Relaxed structures: P63/mmc Ru(0001) on P4/mmm FePt(101)

2 cells of Ru(0001) on 1 of FePt(101), with [11-20] along [010]; the film is strained by +1.0% and −1.5% in the plane and +0.3% along its normal. The learned potential PET-MAD placed the film on the substrate, for up to three pairs of terminations. DFT then relaxed up to 6 Å on each side of the interface, with the rest of the substrate held and the rest of the film rigid, and the same atoms of each slab alone.

The strained slab of P63/mmc Ru(0001) alone (Ru12), relaxed in r2SCAN+rVV10:
12
Lattice="2.7272 0 0 0 4.6038 0 0 0 24" pbc="T T F"
Ru 1.366 0.772 6.717
Ru 0.003 3.074 6.717
Ru 0.003 0.016 8.771
Ru 1.366 2.318 8.771
Ru 1.366 0.778 10.906
Ru 0.003 3.08 10.906
Ru 0.003 0.01 13.059
Ru 1.366 2.312 13.059
Ru 1.366 0.766 15.212
Ru 0.002 3.067 15.212
Ru 0.003 0.014 17.268
Ru 1.367 2.316 17.268
